Relaxed surfaces of GeSi8Cu16Cd8Te7S24 (Cm)

Miller indices refer to the conventional cell with roughly a = 16.0 Å, b = 15.8 Å, c = 13.1 Å, beta = 125.8°. A slab's termination, or an adsorbate's site, needn't be the most stable one. Unless it was free, the lattice is the bulk crystal's, which may come from another functional.

A (001) slab (8 Cd, 16 Cu, 1 Ge, 24 S, 8 Si and 7 Te atoms), relaxed in r2SCAN with the first 24 atoms held:
64
Lattice="11.2295 0 0 -0.1722 11.2282 0 0 0 25.0427" pbc="T T F"
S 8.194 2.99 11.049
S 2.507 8.59 11.015
S 2.685 3.074 11.05
S 8.025 8.496 11.05
Te 0.029 5.516 11.214
Te -0.081 11.138 11.192
Te 5.542 11.115 11.214
Ge 5.638 5.506 11.366
Cu 1.486 1.691 12.458
Cu 7.057 1.655 12.51
Cu 9.511 4.146 12.51
Cu 1.337 7.307 12.515
Cu 9.389 9.717 12.458
Cu 3.772 9.779 12.515
Cu 3.938 4.255 12.604
Cu 6.863 7.226 12.604
S 8.528 0.253 13.647
S 5.304 2.681 13.648
S 10.935 2.697 13.647
S 8.458 5.884 13.648
S 2.882 0.264 13.662
S 2.798 5.925 13.685
S 5.176 8.339 13.685
S 10.838 8.343 13.662
Cu 9.759 4.15 7.943
Cu 1.399 1.197 8.039
S 2.646 5.111 8.122
Cu 7.072 1.275 8.176
Cu 1.509 6.921 8.236
S 0.15 8.586 8.243
S 5.651 8.819 8.202
S 2.613 10.84 8.227
S 8.252 10.846 8.248
S 5.781 2.984 8.323
Cu 6.539 6.858 8.255
S 0.189 2.906 8.361
S 8.126 5.411 8.422
Cu 4.667 5.053 9.113
Cd 4.072 1.421 9.617
Si 1.338 9.764 9.619
Si 6.951 9.786 9.619
Cd 9.594 1.411 9.687
Si 1.463 4.188 9.663
Cd 9.731 7.228 9.676
Si 6.898 4.19 9.82
Cd 4.437 7.441 10.018
Si 4.207 1.33 15.009
Si 9.852 1.333 14.995
Si 9.708 7.081 15.013
Cd 1.265 4.231 15.092
Cd 6.903 4.254 15.056
Si 4.073 7.078 15.054
Cd 6.818 9.915 15.138
Cd 1.169 9.898 15.153
S 5.373 0.209 16.274
S 10.99 0.218 16.294
S 5.482 6.017 16.258
S 11.1 6.03 16.252
Te 2.712 2.499 16.725
Te 8.331 2.506 16.693
Cu 4.14 4.429 16.683
Cu 9.749 4.445 16.672
Te 2.799 8.33 16.734
Te 8.418 8.312 16.703

A (001) slab (8 Cd, 16 Cu, 1 Ge, 24 S, 8 Si and 7 Te atoms), relaxed in r2SCAN with the first 26 atoms held:
64
Lattice="11.2295 0 0 -0.1722 11.2282 0 0 0 23.7667" pbc="T T F"
Si 6.923 4.241 9.794
Cd 4.18 6.942 9.837
S 8.194 2.99 11.049
S 2.507 8.59 11.015
S 2.685 3.074 11.05
S 8.025 8.496 11.05
Te 0.029 5.516 11.214
Te -0.081 11.138 11.192
Te 5.542 11.115 11.214
Ge 5.638 5.506 11.366
Cu 1.486 1.691 12.458
Cu 7.057 1.655 12.51
Cu 9.511 4.146 12.51
Cu 1.337 7.307 12.515
Cu 9.389 9.717 12.458
Cu 3.772 9.779 12.515
Cu 3.938 4.255 12.604
Cu 6.863 7.226 12.604
S 8.528 0.253 13.647
S 5.304 2.681 13.648
S 10.935 2.697 13.647
S 8.458 5.884 13.648
S 2.882 0.264 13.662
S 2.798 5.925 13.685
S 5.176 8.339 13.685
S 10.838 8.343 13.662
S 2.694 5.108 8.107
S 0.322 8.382 8.105
S 5.992 8.456 8.107
S 2.681 10.778 8.105
S 0.371 2.729 8.165
S 6.005 2.834 8.217
S 8.315 5.181 8.217
S 8.334 10.816 8.165
Cu 6.801 0.876 9.007
Cu 10.286 4.415 9.007
Cu 1.044 6.418 8.96
Cu 4.656 10.086 8.96
Cu 1.254 0.839 9.069
Cu 10.237 9.962 9.069
Cu 4.631 4.471 9.247
Cu 6.658 6.529 9.247
Si 1.476 4.057 9.528
Si 1.42 9.66 9.507
Si 7.023 9.691 9.528
Cd 4.111 1.592 9.551
Cd 9.635 1.571 9.588
Cd 9.529 7.094 9.551
Si 4.185 1.397 15.031
Si 9.807 1.401 15.018
Si 9.724 7.023 15.031
Cd 6.841 4.322 15.121
Si 4.084 7.036 15.067
Cd 1.234 4.308 15.158
Cd 1.146 9.93 15.179
Cd 6.769 9.928 15.158
S 5.351 0.24 16.294
S 10.967 0.259 16.299
S 5.273 5.866 16.294
S 10.899 5.874 16.294
Te 8.474 2.713 16.641
Te 2.872 2.71 16.67
Te 2.768 8.333 16.714
Te 8.392 8.315 16.67

A (11-1) slab (16 Cd, 32 Cu, 2 Ge, 48 S, 16 Si and 14 Te atoms), relaxed in r2SCAN with the first 72 atoms held:
128
Lattice="11.2295 0 0 -5.3073 12.1385 0 0 0 34.0478" pbc="T T F"
S 0.188 1.443 11.491
S 5.791 1.448 11.472
S -2.507 7.463 11.476
S 3.204 7.449 11.574
Cd 1.591 5.524 12.117
Cd 4.573 11.646 12.085
Cd -1.029 11.652 12.111
Cd 7.05 5.638 12.354
S 8.66 3.608 12.94
S 3.088 3.636 12.998
S 0.391 9.666 12.964
S 6.054 9.684 12.978
Cu -1.337 8.162 13.321
Cu 6.937 2.117 13.363
Cu 1.336 2.162 13.382
Cu 4.367 8.2 13.435
Te 8.256 0.088 14.246
Te 2.655 0.133 14.273
Te -0.029 6.16 14.266
Ge 5.591 6.288 14.348
Si -1.439 4.148 14.676
Si 4.306 4.302 14.703
Si 1.546 10.218 14.708
Si -4.044 10.254 14.731
S -0.188 2.44 15.127
S 5.463 2.478 15.113
S -2.798 8.524 15.095
S 2.771 8.471 15.114
Cu 7.292 6.773 16.04
Cu 9.987 0.602 16.073
Cu 4.391 0.672 16.103
Cu 1.719 6.639 16.091
S 8.544 4.843 16.33
S 3.036 4.802 16.403
S 0.379 10.899 16.387
S 5.999 10.881 16.407
Cd 7.119 2.827 17.04
Cd 1.551 2.866 17.01
Cd -1.095 8.933 17.037
Cd 4.516 8.878 16.974
S 2.971 0.899 17.941
S 8.586 0.889 17.9
S 0.295 6.94 17.908
S 5.925 6.932 17.923
Cu -1.486 5.413 18.219
Cu 4.172 5.442 18.276
Cu -4.065 11.528 18.285
Cu 1.55 11.514 18.277
Te 2.886 9.493 19.142
Te -0.091 3.447 19.173
Te 5.515 3.455 19.204
Te -2.736 9.521 19.184
Si 1.469 7.499 19.64
Si 4.167 1.413 19.67
Si 9.726 1.435 19.656
Si 7.102 7.507 19.655
S 8.348 5.784 20.05
S 0.106 11.852 20.049
S 5.679 11.856 20.037
S 2.701 5.765 20.051
Cu 1.668 3.874 21.028
Cu 7.286 3.955 21
Cu 4.595 10.028 20.988
Cu -1.007 10.063 21.015
S 8.55 2.068 21.323
S 0.311 8.191 21.32
S 5.938 8.187 21.338
S 3.032 2.054 21.422
Cd 4.401 6.251 21.932
Cd 1.419 0.129 21.964
Cd -1.202 6.257 21.959
Cd 6.878 0.243 22.202
S 0.129 0.233 8.102
S 5.675 0.067 8.226
S -2.55 6.139 8.202
S 3.072 6.347 8.155
Cd 5.389 2.681 8.481
Cd -2.891 8.713 8.494
Te 8.44 2.417 8.876
Te 0.197 8.492 8.942
Te 2.643 2.747 9.01
Te 5.598 8.813 9.031
Cu 7.232 4.626 9.06
Cu -1.064 10.671 9.083
Cu 1.633 5.075 9.184
Cu 4.587 11.152 9.163
Si 1.279 0.734 9.733
Si 6.951 0.595 9.827
Si -1.316 6.662 9.847
Si 4.278 6.773 9.764
S -0.19 4.923 10.369
S 5.492 5.068 10.36
S 2.772 10.994 10.365
S -2.819 11.151 10.364
Cu 9.828 3.049 10.999
Cu 4.245 3.183 11.047
Cu -3.991 9.213 11.041
Cu 1.63 9.074 11.076
S 3.079 10.334 22.668
S 0.232 4.237 22.765
S 5.927 4.297 22.814
S -2.338 10.418 22.927
Cu 9.739 2.802 23.143
Cu 4.251 2.784 23.192
Cu 1.428 8.818 23.237
Cu 7.142 8.869 23.21
Te 2.709 6.716 24.085
Te -0.273 0.654 24.18
Te -2.773 6.932 24.237
Ge 5.48 0.765 24.286
Si 4.011 10.841 24.518
Si 1.281 4.698 24.622
Si 7.114 4.846 24.565
Si -1.041 10.873 24.695
S 2.65 2.99 24.914
S 5.261 9.047 24.938
S 8.459 3.262 24.965
S 0.154 9.193 25.089
Cu 7.594 1.282 25.317
Cu 1.938 0.922 25.4
Cu 4.774 6.856 25.443
Cu -0.501 7.097 25.433
Cd -4.095 10.294 25.701
Cd 5.102 2.864 25.869
S 2.711 11.427 26.051
S 0.18 5.167 26.279
S 5.948 5.2 26.325
S -2.177 11.452 26.476

A (111) slab (16 Cd, 32 Cu, 2 Ge, 48 S, 16 Si and 14 Te atoms), relaxed in r2SCAN with the first 51 atoms held:
128
Lattice="11.2295 0 0 -5.6516 19.7408 0 0 0 25.9731" pbc="T T F"
Si 7.013 7.711 10.737
Si 1.374 7.686 10.771
Si 4.138 17.525 10.77
S 0.219 5.909 11.203
S 5.882 5.924 11.186
S -2.564 15.816 11.166
S 3.008 15.755 11.19
Cu 7.286 4.08 11.395
Cu 4.422 13.939 11.39
Cu -1.179 13.968 11.357
Cu 1.668 4.102 11.477
Te -0.091 2.222 11.776
Te 5.515 2.254 11.771
Te -2.909 12.104 11.773
Te 2.714 12.06 11.798
Cd 1.551 0.025 12.209
Cd 7.119 0.052 12.25
Cd -1.267 9.922 12.213
Cd 4.344 9.855 12.263
S 2.599 7.972 12.542
S 8.259 7.957 12.488
S -0.189 17.847 12.466
S 5.39 17.858 12.504
Cu -1.509 6.162 12.728
Cu 4.194 6.278 12.697
Cu -4.315 16.098 12.663
Cu 1.285 16.076 12.706
S 0.139 14.144 13.245
S 8.55 4.273 13.299
S 3.032 4.371 13.32
S 5.766 14.162 13.251
Si 4.167 2.579 13.84
Si 9.726 2.567 13.817
Si 1.297 12.421 13.821
Si 6.93 12.437 13.814
S 2.971 0.819 14.235
S 8.586 0.777 14.242
Cu 7.12 8.78 14.299
S 0.122 10.655 14.261
S 5.753 10.669 14.269
Cu -1.261 18.71 14.336
Cu 1.546 8.821 14.437
Cu 4.336 18.676 14.403
Ge 5.419 7.059 14.667
Te -2.997 16.848 14.748
Te -0.201 6.968 14.789
Te 2.604 16.818 14.791
Cd 6.878 5.025 15.18
Cd -1.374 14.649 15.218
Cd 4.229 14.622 15.222
Cd 1.419 4.78 15.278
S 3.161 14.427 7.19
S 0.287 4.61 7.286
S 5.938 4.751 7.327
S -2.307 14.709 7.436
S 0.247 1.17 7.994
S 5.848 1.323 7.983
S 3.067 11.018 7.992
S -2.594 11.187 7.99
Si 3.91 12.883 8.243
Si 1.059 3.04 8.295
Si 6.723 3.162 8.292
Si -1.679 13.006 8.337
Te 8.2 7.462 8.535
Te 2.549 7.388 8.569
Te 5.307 17.266 8.554
Ge 0.292 17.343 8.945
Cu 1.254 19.372 8.919
Cu 4.059 9.337 9.041
Cu -1.592 9.474 9.004
Cd 1.477 15.108 8.961
Cu -4.4 19.214 9.021
Cd -1.266 5.442 9.116
Cd -4.133 15.281 9.145
Cd 4.289 5.366 9.154
S 8.422 3.277 9.517
S 5.565 13.106 9.518
S 2.738 3.22 9.551
S 0.006 13.022 9.571
Cu 4.26 1.443 9.671
Cu 9.909 1.457 9.657
Cu 1.534 11.258 9.673
Cu 7.066 11.34 9.673
S -2.557 19.289 10.213
S 0.239 9.455 10.256
S 5.863 9.477 10.281
S 3.014 19.357 10.285
Si -1.348 17.526 10.655
S -0.217 2.797 15.531
S -3.053 12.694 15.547
S 5.423 2.823 15.555
S 2.534 12.687 15.562
Cu -1.461 10.932 16.03
Cu 1.558 1.179 16.067
Cu 7.178 1.187 16.077
Cu 4.306 11.038 16.094
S 8.407 8.998 16.215
S 0.109 18.96 16.219
S 5.729 18.979 16.227
S 2.916 9.115 16.25
Si 4.114 7.315 16.651
Si -1.621 7.254 16.829
Si -4.391 17.213 16.804
Si 1.2 17.189 16.829
Cu 9.363 3.264 16.946
Cu 3.761 3.366 16.951
Cu 0.875 13.195 16.97
Cu 6.538 13.222 16.96
S 8.585 5.41 17.246
S 2.968 5.515 17.214
S 5.754 15.383 17.239
S 0.111 15.352 17.267
Cd 0.917 9.685 17.674
Cd 6.453 9.721 17.73
Cd -1.869 19.617 17.675
Cd 3.735 19.572 17.698
Cu 6.727 6.335 17.78
Cu 1.181 6.412 17.984
Cu -1.653 16.276 18.031
Cu 3.977 16.282 18.015
Te -0.638 11.776 18.328
Te 7.906 1.934 18.434
Te 2.3 1.987 18.4
Te 5.051 11.897 18.419
S 5.171 7.614 18.505
S -0.473 7.634 18.586
S 2.332 17.508 18.608
S -3.269 17.552 18.586

A (110) slab (16 Cd, 32 Cu, 2 Ge, 48 S, 16 Si and 14 Te atoms), relaxed in r2SCAN with the first 76 atoms held:
128
Lattice="11.2295 0 0 -5.4795 11.9351 0 0 0 34.4124" pbc="T T F"
S -0.243 2.197 11.5
S 5.414 2.204 11.51
S -2.971 8.172 11.457
S 2.599 8.157 11.511
Cd 1.419 4.019 12.249
Cd 4.344 9.922 12.226
Cd -1.267 10.005 12.217
Cd 6.878 4.279 12.289
Te 8.193 0.123 12.943
Te 2.571 0.173 12.944
Te -0.201 6.152 12.939
Ge 5.419 6.292 12.879
Cu 7.12 7.962 13.435
Cu 9.902 1.948 13.545
Cu 4.3 1.991 13.532
Cu 1.546 7.927 13.575
S 8.488 3.615 14.295
S 2.916 3.68 14.304
S 0.122 9.597 14.353
S 5.753 9.605 14.367
Si 4.134 5.462 14.718
Si -1.612 5.353 14.831
Si 1.297 11.343 14.87
Si -4.3 11.36 14.872
S 5.618 1.184 15.248
S -2.857 7.111 15.191
S 0.016 1.197 15.263
S 2.864 7.147 15.267
Cu 1.164 3.164 15.738
Cu 6.764 3.122 15.764
Cu -1.658 8.991 15.788
Cu 4 9.054 15.797
S -0.361 4.76 16.494
S 5.291 4.77 16.456
S -3.054 10.711 16.517
S 2.529 10.702 16.533
Cd 4.106 0.618 17.205
Cd 9.708 0.593 17.195
Cd 1.378 6.555 17.207
Cd 6.947 6.557 17.256
Te 8.084 2.704 17.937
Te 2.483 2.752 17.915
Te -0.264 8.667 17.949
Te 5.343 8.698 17.96
Cu -1.414 4.502 18.546
Cu 4.218 4.566 18.505
Cu 1.496 10.439 18.645
Cu -4.116 10.462 18.563
S -0.041 0.222 19.319
S 5.527 0.2 19.326
S -2.816 6.171 19.341
S 2.799 6.211 19.356
Si 1.091 1.99 19.838
Si 6.681 1.95 19.855
Si -1.676 7.929 19.883
Si 3.995 7.928 19.909
S 5.514 3.721 20.242
S -0.096 3.727 20.268
S -2.851 9.662 20.302
S 2.86 9.735 20.37
Cu 1.07 5.643 20.796
Cu 6.685 5.627 20.803
Cu -1.681 11.58 20.768
Cu 4.022 11.695 20.801
S 2.337 1.313 21.472
S 7.906 1.298 21.526
S -0.415 7.273 21.515
S 5.242 7.28 21.525
Cd 4.04 3.146 22.232
Cd 9.651 3.063 22.241
Cd 1.247 9.095 22.264
Cd 6.705 9.356 22.304
Ge 5.247 11.369 22.894
Te 2.399 5.249 22.959
Te 8.021 5.199 22.959
Te -0.373 11.229 22.954
Te 5.486 3.179 7.748
Te -2.84 9.122 7.729
Te 2.434 9.868 7.681
Te -0.328 3.894 7.759
Cd 6.529 0.524 7.966
Cd -1.843 6.415 7.989
Cu 6.784 5.008 9.036
Cu -1.628 11.039 9.024
Cu 4.153 11.042 9.095
S 2.819 1.097 9.207
Cu 1.356 5.131 9.209
S 5.735 7.001 9.21
S 8.681 1.146 9.359
S 0.31 7.122 9.36
Si 4.139 2.661 9.831
Si 9.778 2.927 9.846
Si 6.981 8.646 9.759
Si 1.406 8.904 9.819
S 5.912 10.469 10.253
S 0.198 10.643 10.31
S 3.115 4.537 10.366
S 8.554 4.63 10.364
Cu 1.254 0.542 10.761
Cu 6.91 0.624 10.797
Cu -1.475 6.561 10.778
Cu 4.169 6.601 10.774
Cu 1.262 1.071 23.503
Cu -1.343 6.954 23.582
Cu 6.972 0.994 23.71
Cu 4.183 6.979 23.67
S -0.144 2.768 24.341
S -2.9 8.612 24.257
S 2.769 8.778 24.319
S 5.414 2.627 24.389
Si 4.203 10.434 24.811
Si -1.921 10.461 24.812
Si 6.498 4.438 24.886
Si 1.119 4.456 24.985
S 2.32 0.179 25.289
S 8.496 0.38 25.386
Cu 3.352 2.187 25.37
S 5.363 6.155 25.444
S -0.035 6.317 25.417
Cu 6.464 8.076 25.441
Cu 0.839 8.432 25.405
Cu 9.194 2.529 25.489
Cd -2.567 6.24 25.917
Cd 1.007 11.272 26.052
S 5.301 9.778 26.421
S 2.331 3.846 26.505
S 7.807 3.937 26.52
S -0.758 9.737 26.508

A (11-2) slab (16 Cd, 32 Cu, 2 Ge, 48 S, 16 Si and 14 Te atoms), relaxed in r2SCAN with the first 44 atoms held:
128
Lattice="11.2295 0 0 -5.1351 20.1093 0 0 0 26.1864" pbc="T T F"
S 8.544 4.64 11.208
S 3.036 4.568 11.252
S 0.483 14.641 11.254
S 6.111 14.628 11.268
Cu 1.719 6.323 11.879
Cu 7.292 6.464 11.901
S 2.771 8.399 11.924
S 8.431 8.454 11.934
Cu -0.835 16.422 11.905
Cu 4.767 16.405 11.865
S 0.279 18.455 11.939
S 5.851 18.465 11.931
Si 4.167 0.013 12.44
Si 9.726 0.039 12.439
Si 1.546 10.12 12.426
Si 7.186 10.141 12.463
Te -0.091 2.031 13.003
Te 5.515 2.022 13.034
Te 2.948 12.098 13.006
Cu 9.744 4.212 13.134
Te -2.652 12.124 13.052
Cu 4.172 4.209 13.198
Cu 1.629 14.299 13.23
Cu 7.258 14.329 13.269
S 0.295 5.695 13.611
S 5.925 5.681 13.62
S 3.353 15.807 13.591
Cd 4.516 7.842 13.746
S -2.22 15.803 13.656
Cd -1.095 7.859 13.828
Cd -3.716 17.88 13.812
Cd 1.742 17.863 14.075
S 0.379 9.892 14.223
S 5.999 9.867 14.232
S 3.415 19.884 14.202
S -2.103 19.824 14.282
Cu 1.668 1.495 14.83
Cu 7.286 1.578 14.845
S 2.701 3.622 14.904
S 8.348 3.638 14.912
Cu -0.917 11.698 14.911
Cu 4.68 11.651 14.851
S 5.734 13.717 14.927
S 0.156 13.757 14.933
S 8.727 5.133 7.603
S 3.072 5.011 7.671
S 0.527 15.157 7.664
S 6.171 15.16 7.679
S -2.298 9.433 7.883
S -4.801 19.591 7.954
S 0.791 19.582 7.964
Cu 1.349 3.876 8.25
Cu 6.979 4.045 8.221
S 3.686 9.127 8.208
Cu -1.181 13.995 8.231
Cu 4.446 14.013 8.229
Cd 7.503 7.456 8.312
Cd -0.381 17.488 8.323
Cd 5.257 17.499 8.304
Cd 2.122 7.248 8.397
S -0.389 2.911 9.03
S 5.3 2.964 8.998
S -2.883 12.963 9.003
S 2.732 12.967 8.958
Cu 10.132 0.418 9.247
Cu 7.532 10.342 9.22
Cu 4.486 0.317 9.295
Cu 2.104 10.098 9.317
Si 9.79 4.774 9.394
Si 1.679 14.804 9.441
Si 4.305 4.852 9.458
Si 7.314 14.806 9.464
Te 3.041 16.863 9.932
Te -0.085 6.811 10.005
Ge 5.62 6.821 9.97
Cu -1.673 8.902 9.971
Te -2.581 16.874 9.977
Cu -4.149 19.01 10.041
Cu 1.493 19.007 10.045
Cu 4.355 8.825 10.311
S 0.358 10.405 10.638
S 2.862 0.348 10.742
S 8.489 0.371 10.689
S 5.96 10.483 10.721
Cd 7.089 2.539 10.805
Cd 1.526 2.579 10.812
Cd -1.033 12.605 10.831
Cd 4.543 12.668 10.818
Si 1.459 5.318 15.388
Si 7.082 5.317 15.411
Si 4.46 15.402 15.369
Si -1.03 15.506 15.459
Te 2.833 7.366 15.944
Te 8.426 7.374 15.988
Te 5.859 17.401 16.031
Ge 0.103 17.523 16.072
Cu 1.36 9.511 16.296
Cu 6.957 9.536 16.318
Cu 4.381 19.546 16.296
Cu -1.143 19.488 16.425
S 0.109 0.996 16.523
S 5.67 1.071 16.512
S 3.155 11.068 16.522
S -2.432 11.06 16.57
Cu 2.394 17.382 16.725
Cd 4.251 3.327 16.987
Cd 9.957 3.281 16.963
Cd 1.705 13.313 16.978
Cd 7.388 13.363 16.977
S 3.216 15.325 17.1
S 0.403 5.122 17.213
S 5.99 5.128 17.215
Cu -0.628 7.09 17.166
Cu 4.995 7.123 17.175
S -2.156 15.185 17.248
Cu -3.165 17.157 17.211
Si 7.447 0.852 17.589
Si -0.665 10.798 17.683
Si 4.913 10.837 17.651
Si 1.797 0.772 17.755
S 2.994 19.055 18.041
S 0.135 8.928 18.107
S 5.718 8.98 18.126
S -2.52 19.031 18.179
Te 5.66 12.674 19.037
Te 2.656 2.565 19.129
Te 8.312 2.554 19.07
Te 0.158 12.551 19.137
